Relaxed structures from a DFT study of CH3C(CH3)NCCH2 adsorbed on Ni/Si-terminated NiSi(111)

They can include metastable forms and reference structures, such as a clean host or a free molecule. Learned potentials proposed many of the starting structures, and made any amorphous part.

A slab (C5H8NNi42Si48), relaxed in rev-vdW-DF2 with the first 51 atoms held:
104
Lattice="12.2077 0 0 -3.6401 9.4845 0 0 0 25" pbc="T T F"
Si 10.925 0.632 6
Si 5.643 3.794 6
Si 0.36 6.955 6
Ni 10.224 2.833 6.214
Ni 4.942 5.995 6.214
Ni -0.341 9.156 6.214
Si 5.426 0.475 6.349
Si 0.144 3.637 6.349
Si 7.069 6.798 6.349
Si 1.746 1.488 6.425
Si 8.671 4.65 6.425
Si 3.389 7.811 6.425
Ni 3.874 2.291 6.56
Ni -1.409 5.453 6.56
Ni 5.516 8.614 6.56
Si 8.455 1.331 6.774
Si 3.172 4.492 6.774
Si -2.11 7.654 6.774
Ni 6.365 2.25 7.511
Ni 1.083 5.412 7.511
Ni 8.008 8.573 7.511
Ni -0.119 1.743 7.78
Ni 6.806 4.905 7.78
Ni 1.523 8.066 7.78
Si 9.998 2.662 8.517
Si 4.716 5.824 8.517
Si -0.567 8.985 8.517
Ni 2.372 1.702 8.731
Ni 9.297 4.863 8.731
Ni 4.015 8.025 8.731
Si 6.102 0.357 8.942
Si 4.499 2.505 8.866
Si 0.82 3.518 8.942
Si -0.783 5.667 8.866
Si 7.745 6.68 8.942
Si 6.142 8.828 8.866
Ni 8.229 1.16 9.077
Ni 2.947 4.321 9.077
Ni -2.336 7.483 9.077
Si 0.603 0.2 9.291
Si 7.528 3.361 9.291
Si 2.246 6.522 9.291
Ni 10.721 1.119 10.028
Ni 5.438 4.28 10.028
Ni 0.156 7.441 10.028
Ni 4.236 0.612 10.296
Ni -1.046 3.773 10.296
Ni 5.879 6.934 10.296
Si 2.147 1.531 11.033
Si 9.072 4.692 11.033
Si 3.789 7.854 11.033
Ni 6.714 0.573 11.233
Ni 1.425 3.723 11.254
Ni 8.335 6.881 11.31
Si 8.845 1.37 11.382
Si 3.568 4.474 11.399
Si -0.098 5.544 11.444
Si -1.71 7.676 11.394
Si 6.816 8.719 11.437
Si 5.184 2.369 11.503
Ni 0.389 0.005 11.584
Ni 7.322 3.204 11.638
Ni 2.029 6.324 11.582
Si -0.304 2.22 11.757
Si 6.583 5.379 11.842
Si 1.325 8.545 11.787
Ni 9.782 3.115 12.539
Ni 4.43 6.266 12.544
Ni -0.786 9.459 12.551
Ni -1.987 5.768 12.754
Ni 4.906 8.956 12.775
Ni 3.287 2.594 12.866
Si 6.536 0.253 13.622
Ni 5.763 2.515 13.748
Si 1.219 3.438 13.658
Ni 0.403 5.656 13.689
Ni 7.412 8.826 13.701
Si 0.976 0.068 13.943
Si 9.518 1.188 13.939
Ni -0.495 1.835 13.922
Si 8.397 6.691 13.857
Si 5.854 7.295 13.941
Si 4.125 4.365 14.037
Si 2.519 6.334 13.956
Si -1.058 7.529 13.962
Ni 1.134 8.173 13.981
Ni 6.252 5.09 14.084
Si 7.94 3.029 14.152
Si 4.21 0.909 14.261
Si -1.199 4.108 14.259
C 7.903 5.41 15.221
N 8.575 4.155 15.386
C 9.949 4.167 15.938
C 6.8 5.644 16.07
H -2.072 6.358 16.172
H 6.482 6.662 16.315
H 9.877 2.01 16.373
H 6.529 4.878 16.802
C -1.975 5.428 16.751
C 10.164 2.957 16.851
H -0.984 2.877 17.139
H -0.947 5.385 17.139
H 9.54 5.491 17.609
H 9.553 3.076 17.763

A slab (C5H8NNi42Si48), relaxed in rev-vdW-DF2 with the first 51 atoms held:
104
Lattice="12.2077 0 0 -3.6401 9.4845 0 0 0 25" pbc="T T F"
Si 10.925 0.632 6
Si 5.643 3.794 6
Si 0.36 6.955 6
Ni 10.224 2.833 6.214
Ni 4.942 5.995 6.214
Ni -0.341 9.156 6.214
Si 5.426 0.475 6.349
Si 0.144 3.637 6.349
Si 7.069 6.798 6.349
Si 1.746 1.488 6.425
Si 8.671 4.65 6.425
Si 3.389 7.811 6.425
Ni 3.874 2.291 6.56
Ni -1.409 5.453 6.56
Ni 5.516 8.614 6.56
Si 8.455 1.331 6.774
Si 3.172 4.492 6.774
Si -2.11 7.654 6.774
Ni 6.365 2.25 7.511
Ni 1.083 5.412 7.511
Ni 8.008 8.573 7.511
Ni -0.119 1.743 7.78
Ni 6.806 4.905 7.78
Ni 1.523 8.066 7.78
Si 9.998 2.662 8.517
Si 4.716 5.824 8.517
Si -0.567 8.985 8.517
Ni 2.372 1.702 8.731
Ni 9.297 4.863 8.731
Ni 4.015 8.025 8.731
Si 6.102 0.357 8.942
Si 4.499 2.505 8.866
Si 0.82 3.518 8.942
Si -0.783 5.667 8.866
Si 7.745 6.68 8.942
Si 6.142 8.828 8.866
Ni 8.229 1.16 9.077
Ni 2.947 4.321 9.077
Ni -2.336 7.483 9.077
Si 0.603 0.2 9.291
Si 7.528 3.361 9.291
Si 2.246 6.522 9.291
Ni 10.721 1.119 10.028
Ni 5.438 4.28 10.028
Ni 0.156 7.441 10.028
Ni 4.236 0.612 10.296
Ni -1.046 3.773 10.296
Ni 5.879 6.934 10.296
Si 2.147 1.531 11.033
Si 9.072 4.692 11.033
Si 3.789 7.854 11.033
Ni 1.469 3.733 11.202
Ni 6.709 0.567 11.341
Ni 8.332 6.893 11.319
Si 8.853 1.361 11.425
Si 5.187 2.388 11.424
Si 3.603 4.526 11.422
Si -1.713 7.642 11.418
Si 6.818 8.714 11.389
Si -0.103 5.53 11.479
Ni 2.03 6.311 11.55
Ni 0.411 0.013 11.583
Ni 7.338 3.173 11.598
Si -0.277 2.241 11.739
Si 6.577 5.377 11.802
Si 1.327 8.518 11.788
Ni -0.77 9.433 12.513
Ni 4.469 6.312 12.606
Ni 9.729 3.11 12.662
Ni 3.308 2.594 12.789
Ni -1.997 5.735 12.849
Ni 4.981 8.925 12.778
Ni 5.748 2.496 13.611
Si 1.375 3.508 13.609
Ni 7.464 8.701 13.567
Ni 0.464 5.697 13.71
Si 8.148 6.471 13.711
Si 6.495 0.209 13.797
Si 9.833 1.087 13.898
Ni -0.271 1.812 13.905
Si 2.564 6.486 13.879
Si 4.175 4.355 14.014
Ni 6.311 5.067 13.995
Si -1.067 7.515 14.021
Ni 1.09 8.198 13.983
Si -2.651 9.382 13.967
Si 7.82 3.38 14.115
Si -0.972 4.026 14.136
Si 4.157 0.935 14.211
Si 5.748 7.34 14.329
C 4.319 9.46 14.944
N 8.764 1.132 15.274
C 4.694 8.216 15.721
C 8.234 2.395 15.828
H 3.83 7.588 15.992
H 6.169 1.698 16.17
H 10.275 3.136 16.188
H 5.268 8.473 16.622
C 6.999 2.184 16.698
C 9.297 3.07 16.689
H 8.979 4.088 16.963
H 6.637 3.156 17.065
H 7.269 1.56 17.569
H 9.452 2.485 17.612

A slab (C5H8NNi42Si48), relaxed in rev-vdW-DF2 with the first 51 atoms held:
104
Lattice="12.2077 0 0 -3.6401 9.4845 0 0 0 25" pbc="T T F"
Si 10.925 0.632 6
Si 5.643 3.794 6
Si 0.36 6.955 6
Ni 10.224 2.833 6.214
Ni 4.942 5.995 6.214
Ni -0.341 9.156 6.214
Si 5.426 0.475 6.349
Si 0.144 3.637 6.349
Si 7.069 6.798 6.349
Si 1.746 1.488 6.425
Si 8.671 4.65 6.425
Si 3.389 7.811 6.425
Ni 3.874 2.291 6.56
Ni -1.409 5.453 6.56
Ni 5.516 8.614 6.56
Si 8.455 1.331 6.774
Si 3.172 4.492 6.774
Si -2.11 7.654 6.774
Ni 6.365 2.25 7.511
Ni 1.083 5.412 7.511
Ni 8.008 8.573 7.511
Ni -0.119 1.743 7.78
Ni 6.806 4.905 7.78
Ni 1.523 8.066 7.78
Si 9.998 2.662 8.517
Si 4.716 5.824 8.517
Si -0.567 8.985 8.517
Ni 2.372 1.702 8.731
Ni 9.297 4.863 8.731
Ni 4.015 8.025 8.731
Si 6.102 0.357 8.942
Si 4.499 2.505 8.866
Si 0.82 3.518 8.942
Si -0.783 5.667 8.866
Si 7.745 6.68 8.942
Si 6.142 8.828 8.866
Ni 8.229 1.16 9.077
Ni 2.947 4.321 9.077
Ni -2.336 7.483 9.077
Si 0.603 0.2 9.291
Si 7.528 3.361 9.291
Si 2.246 6.522 9.291
Ni 10.721 1.119 10.028
Ni 5.438 4.28 10.028
Ni 0.156 7.441 10.028
Ni 4.236 0.612 10.296
Ni -1.046 3.773 10.296
Ni 5.879 6.934 10.296
Si 2.147 1.531 11.033
Si 9.072 4.692 11.033
Si 3.789 7.854 11.033
Ni 6.731 0.539 11.205
Ni 8.349 6.894 11.234
Ni 1.421 3.741 11.302
Si 8.861 1.328 11.431
Si 3.564 4.518 11.402
Si -1.696 7.617 11.444
Si 5.205 2.361 11.455
Si 6.783 8.688 11.504
Ni 7.325 3.159 11.588
Ni 2.067 6.367 11.641
Ni -3.275 9.468 11.573
Si 6.665 5.378 11.727
Si -0.061 5.542 11.662
Si -0.357 2.194 11.757
Si 1.277 8.563 11.754
Ni 4.564 6.269 12.505
Ni -0.844 9.447 12.528
Ni 9.776 3.131 12.574
Ni 3.341 2.559 12.796
Ni -2.03 5.779 12.886
Ni 4.853 8.864 12.92
Si 6.48 0.355 13.556
Si 1.311 2.983 13.593
Si 8.147 6.563 13.64
Ni 5.687 2.507 13.745
Ni 7.305 8.789 13.736
Si 4.22 4.358 13.947
Ni 6.439 4.946 13.881
Ni 1.228 5.281 13.853
Si 2.969 7.289 13.858
Ni 0.985 8.26 13.912
Si 0.863 0.006 13.951
Si 9.459 1.202 14.024
Ni -0.568 1.805 13.962
Si 7.836 3.128 13.977
Si -0.871 4.162 14.033
Si -1.16 7.589 14.11
Si 4.088 0.94 14.289
Si 5.822 7.151 14.331
C 3.064 5.261 15.191
N 3.433 6.641 15.449
C 1.901 4.778 15.803
H 1.759 3.701 15.945
C 4.756 6.992 16.003
H 4.177 9.108 16.068
H 5.413 4.955 16.521
H 1.397 5.419 16.533
C 4.637 8.343 16.71
C 5.287 5.946 16.98
H 5.63 8.707 17.014
H 6.267 6.262 17.366
H 4.006 8.231 17.608
H 4.593 5.852 17.834

A slab (C5H8NNi42Si48), relaxed in rev-vdW-DF2 with the first 51 atoms held:
104
Lattice="12.2077 0 0 -3.6401 9.4845 0 0 0 25" pbc="T T F"
Si 10.925 0.632 6
Si 5.643 3.794 6
Si 0.36 6.955 6
Ni 10.224 2.833 6.214
Ni 4.942 5.995 6.214
Ni -0.341 9.156 6.214
Si 5.426 0.475 6.349
Si 0.144 3.637 6.349
Si 7.069 6.798 6.349
Si 1.746 1.488 6.425
Si 8.671 4.65 6.425
Si 3.389 7.811 6.425
Ni 3.874 2.291 6.56
Ni -1.409 5.453 6.56
Ni 5.516 8.614 6.56
Si 8.455 1.331 6.774
Si 3.172 4.492 6.774
Si -2.11 7.654 6.774
Ni 6.365 2.25 7.511
Ni 1.083 5.412 7.511
Ni 8.008 8.573 7.511
Ni -0.119 1.743 7.78
Ni 6.806 4.905 7.78
Ni 1.523 8.066 7.78
Si 9.998 2.662 8.517
Si 4.716 5.824 8.517
Si -0.567 8.985 8.517
Ni 2.372 1.702 8.731
Ni 9.297 4.863 8.731
Ni 4.015 8.025 8.731
Si 6.102 0.357 8.942
Si 4.499 2.505 8.866
Si 0.82 3.518 8.942
Si -0.783 5.667 8.866
Si 7.745 6.68 8.942
Si 6.142 8.828 8.866
Ni 8.229 1.16 9.077
Ni 2.947 4.321 9.077
Ni -2.336 7.483 9.077
Si 0.603 0.2 9.291
Si 7.528 3.361 9.291
Si 2.246 6.522 9.291
Ni 10.721 1.119 10.028
Ni 5.438 4.28 10.028
Ni 0.156 7.441 10.028
Ni 4.236 0.612 10.296
Ni -1.046 3.773 10.296
Ni 5.879 6.934 10.296
Si 2.147 1.531 11.033
Si 9.072 4.692 11.033
Si 3.789 7.854 11.033
Ni 6.722 0.562 11.248
Ni 1.422 3.72 11.261
Ni 8.362 6.892 11.261
Si 8.85 1.357 11.427
Si 3.577 4.483 11.425
Si -0.074 5.544 11.444
Si -1.696 7.689 11.377
Si 5.178 2.365 11.52
Si 6.794 8.716 11.452
Ni 0.378 0.007 11.561
Ni 7.318 3.197 11.612
Ni 2.051 6.326 11.594
Si 6.612 5.403 11.717
Si -0.334 2.22 11.785
Si 1.32 8.544 11.793
Ni 9.733 3.136 12.605
Ni 4.457 6.271 12.613
Ni -0.814 9.459 12.571
Ni -1.966 5.763 12.72
Ni 3.253 2.572 12.857
Ni 4.922 8.909 12.871
Si 6.532 0.234 13.635
Si 1.188 3.44 13.669
Ni 0.417 5.658 13.701
Si 8.453 6.774 13.742
Ni 7.378 8.828 13.667
Ni 5.739 2.466 13.769
Ni 6.31 4.906 13.783
Si 0.918 0.102 13.919
Si -1.068 7.518 13.942
Si 9.466 1.203 13.973
Ni -0.555 1.881 13.967
Si 4.128 4.324 14.021
Si 2.544 6.362 13.968
Ni 1.12 8.169 13.986
Si 7.877 3.168 14.21
Si 5.903 7.184 14.218
Si 4.187 0.895 14.271
Si -1.265 4.182 14.316
C 7.755 5.555 15.016
N 8.432 4.344 15.454
C 6.664 6.28 15.84
C 9.806 4.377 15.982
H -2.25 6.572 16.127
H 6.004 5.595 16.395
H 9.736 2.233 16.456
H 7.062 7.043 16.535
C -2.113 5.667 16.74
C 10.016 3.188 16.923
H -1.077 5.668 17.106
H -1.135 3.117 17.224
H 9.416 5.745 17.608
H 9.394 3.321 17.824

A slab (C5H8NNi42Si48), relaxed in rev-vdW-DF2 with the first 51 atoms held:
104
Lattice="12.2077 0 0 -3.6401 9.4845 0 0 0 25" pbc="T T F"
Si 10.925 0.632 6
Si 5.643 3.794 6
Si 0.36 6.955 6
Ni 10.224 2.833 6.214
Ni 4.942 5.995 6.214
Ni -0.341 9.156 6.214
Si 5.426 0.475 6.349
Si 0.144 3.637 6.349
Si 7.069 6.798 6.349
Si 1.746 1.488 6.425
Si 8.671 4.65 6.425
Si 3.389 7.811 6.425
Ni 3.874 2.291 6.56
Ni -1.409 5.453 6.56
Ni 5.516 8.614 6.56
Si 8.455 1.331 6.774
Si 3.172 4.492 6.774
Si -2.11 7.654 6.774
Ni 6.365 2.25 7.511
Ni 1.083 5.412 7.511
Ni 8.008 8.573 7.511
Ni -0.119 1.743 7.78
Ni 6.806 4.905 7.78
Ni 1.523 8.066 7.78
Si 9.998 2.662 8.517
Si 4.716 5.824 8.517
Si -0.567 8.985 8.517
Ni 2.372 1.702 8.731
Ni 9.297 4.863 8.731
Ni 4.015 8.025 8.731
Si 6.102 0.357 8.942
Si 4.499 2.505 8.866
Si 0.82 3.518 8.942
Si -0.783 5.667 8.866
Si 7.745 6.68 8.942
Si 6.142 8.828 8.866
Ni 8.229 1.16 9.077
Ni 2.947 4.321 9.077
Ni -2.336 7.483 9.077
Si 0.603 0.2 9.291
Si 7.528 3.361 9.291
Si 2.246 6.522 9.291
Ni 10.721 1.119 10.028
Ni 5.438 4.28 10.028
Ni 0.156 7.441 10.028
Ni 4.236 0.612 10.296
Ni -1.046 3.773 10.296
Ni 5.879 6.934 10.296
Si 2.147 1.531 11.033
Si 9.072 4.692 11.033
Si 3.789 7.854 11.033
Ni 6.724 0.563 11.226
Ni 8.361 6.886 11.246
Ni 1.405 3.717 11.297
Si 8.863 1.36 11.396
Si 3.566 4.495 11.413
Si -0.12 5.548 11.437
Si -1.715 7.685 11.387
Si 5.166 2.378 11.478
Si 6.838 8.698 11.461
Ni 0.398 0.046 11.628
Ni 7.308 3.164 11.566
Ni 2.03 6.327 11.564
Si -0.355 2.232 11.834
Si 6.597 5.381 11.799
Si 1.338 8.544 11.776
Ni 4.483 6.289 12.548
Ni -0.795 9.446 12.518
Ni 9.703 3.155 12.632
Ni 3.253 2.613 12.83
Ni -2.015 5.806 12.795
Ni 4.947 8.894 12.815
Si 6.593 0.295 13.623
Ni 0.454 5.691 13.644
Si 8.185 6.571 13.637
Ni 5.71 2.532 13.713
Ni 7.398 8.811 13.694
Si 7.807 3.291 13.919
Si 1.309 3.512 13.867
Si 2.579 6.363 13.927
Si 9.41 1.172 13.96
Ni -0.687 1.895 13.997
Si 4.18 4.385 14.019
Ni 6.366 5.046 13.998
Si -1.039 7.531 13.995
Ni 1.161 8.182 13.97
Si 4.23 0.894 14.128
Si -2.647 9.362 14.114
Si -1.19 4.238 14.219
Si 5.841 7.246 14.244
C 0.772 2.357 15.373
C 1.418 1.024 15.627
H 2.515 1.087 15.77
N -0.353 2.549 16.067
C -1.069 3.839 16.118
H 9.206 2.827 16.318
H 0.97 0.575 16.529
H 0.734 5.044 16.469
C 9.794 3.617 16.809
H 9.2 4.542 16.82
C -0.252 4.86 16.919
H -0.787 5.821 16.975
H 9.969 3.297 17.85
H -0.107 4.481 17.945
